Relaxed structures: In0.125Al0.6875Ga0.1875As/GaAs on GaAs(110)

Each layer is strained to the substrate's lattice, and an alloy is one quasirandom cell.

Bulk In0.125Al0.6875Ga0.1875As, strained in its (110) plane (11 Al, 16 As, 3 Ga and 2 In atoms), relaxed in r2SCAN+rVV10:
32
Lattice="7.9917 0 0 0 11.302 0 0 0 8.1376" pbc="T T T"
As 1.991 4.343 0.917
As 6.008 4.254 1.016
Al 4.019 5.682 1.005
Al 7.975 5.684 1.006
As 1.999 9.88 1.018
As 5.995 9.856 1.002
Al 4.012 11.282 1.001
Al 7.978 11.285 1.002
As 4.085 1.404 2.955
In 1.976 2.867 3.037
Ga 6.01 2.856 3.038
As 0.005 7.032 3.041
Al 1.985 8.465 3.039
Ga 6.006 8.452 3.036
As 7.898 1.319 3.052
As 3.993 7.055 3.051
As 5.997 4.231 5.087
Ga 4.015 5.68 5.099
Al 7.974 5.683 5.098
As 1.902 9.797 5.087
As 6.087 9.776 5.094
In 4.008 11.293 5.108
Al 7.976 11.286 5.1
As 1.995 4.315 5.182
As 7.99 1.403 7.118
Al 1.981 2.856 7.135
Al 6.009 2.853 7.135
As 4.007 7.079 7.123
As 7.98 7.054 7.131
Al 1.984 8.462 7.135
Al 6.007 8.458 7.132
As 3.994 1.491 7.225

A superlattice of the two layers (22 Al, 64 As, 38 Ga and 4 In atoms), relaxed in r2SCAN:
128
Lattice="7.9917 0 0 0 11.302 0 0 0 32.2587" pbc="T T T"
As 1.997 4.333 0.888
As 6.004 4.246 1.025
Al 4.019 5.676 1.02
Al 7.976 5.679 0.987
As 5.997 9.846 1.024
Al 4.014 11.269 0.984
Al 7.978 11.272 1.032
As 2 9.878 1.054
As 4.084 1.403 2.933
In 1.972 2.866 3.022
Ga 6.009 2.852 3.046
As 0.007 7.007 3.041
Ga 6.008 8.433 3.045
As 7.896 1.315 3.071
As 3.991 7.041 3.067
Al 1.983 8.446 3.053
As 5.996 4.221 5.097
Ga 4.013 5.668 5.112
Al 7.975 5.667 5.103
As 1.899 9.787 5.093
As 6.086 9.766 5.098
In 4.005 11.287 5.092
Al 7.975 11.275 5.11
As 1.994 4.299 5.182
As 7.989 1.392 7.124
Al 1.979 2.843 7.138
Al 6.007 2.839 7.137
As 7.979 7.043 7.132
As 4.004 7.07 7.129
Al 6.005 8.447 7.134
Al 1.982 8.451 7.137
As 3.993 1.477 7.218
As 6.006 4.244 9.149
As 1.989 4.326 9.062
Al 4.015 5.668 9.142
Al 7.975 5.67 9.142
As 5.993 9.846 9.14
Al 4.009 11.271 9.136
Al 7.976 11.274 9.139
As 1.997 9.871 9.151
As 4.083 1.39 11.095
As 7.894 1.309 11.185
Ga 6.006 2.845 11.168
In 1.973 2.856 11.191
As 0.004 7.021 11.175
As 3.989 7.045 11.181
Ga 6.003 8.439 11.17
Al 1.983 8.453 11.165
As 5.995 4.227 13.208
Ga 4.014 5.677 13.232
Al 7.972 5.675 13.235
As 1.899 9.785 13.208
As 6.086 9.753 13.233
Al 7.972 11.268 13.225
As 1.994 4.313 13.339
In 4.009 11.28 13.254
As 7.99 1.41 15.218
Al 6.01 2.853 15.249
Al 1.98 8.449 15.25
Al 1.977 2.854 15.295
As 7.984 7.034 15.278
As 3.999 7.067 15.256
Al 6.007 8.447 15.28
As 3.994 1.499 15.357
Ga 0.002 0.015 17.248
As 1.999 9.894 17.237
As 5.993 9.905 17.25
Ga 3.994 0.014 17.293
As 1.99 4.246 17.299
As 6.001 4.247 17.264
Ga 0.001 5.656 17.294
Ga 3.995 5.653 17.263
As 0.002 1.419 19.257
As 3.996 1.419 19.291
Ga 1.999 2.832 19.287
Ga 5.994 2.832 19.265
As 0 7.089 19.27
As 3.998 7.079 19.255
Ga 2 8.497 19.255
Ga 5.993 8.5 19.259
Ga 0.001 0.009 21.261
Ga 3.998 0.009 21.281
As 5.996 4.249 21.263
As 1.998 4.253 21.273
Ga 0 5.668 21.264
Ga 3.998 5.665 21.259
As 2 9.898 21.265
As 5.994 9.899 21.267
As 0.001 1.421 23.264
As 3.997 1.424 23.274
Ga 1.999 2.838 23.268
Ga 5.996 2.838 23.268
As 0 7.074 23.267
As 3.998 7.073 23.264
Ga 1.999 8.487 23.267
Ga 5.995 8.487 23.266
Ga 0.001 0.009 25.268
Ga 3.998 0.009 25.269
As 5.996 4.249 25.27
As 1.999 4.253 25.259
Ga 0.001 5.664 25.267
Ga 3.998 5.663 25.268
As 2 9.897 25.27
As 5.995 9.898 25.266
Ga 1.999 2.837 27.249
As 0.003 1.423 27.268
As 3.997 1.426 27.26
Ga 5.996 2.836 27.27
As 0.001 7.072 27.268
As 3.999 7.071 27.272
Ga 2 8.485 27.273
Ga 5.996 8.488 27.267
As 1.999 4.242 29.244
Ga 0.004 0.015 29.272
Ga 3.996 0.016 29.254
As 5.997 4.241 29.279
Ga 0.003 5.658 29.265
Ga 3.997 5.657 29.272
As 2.001 9.901 29.275
As 5.995 9.911 29.259
Ga 2.001 2.823 31.232
Ga 5.994 8.491 31.247
As 0.002 1.405 31.295
As 3.999 1.406 31.263
Ga 5.996 2.824 31.281
As 4.007 7.078 31.27
As 7.986 7.088 31.252
Ga 2.002 8.489 31.279
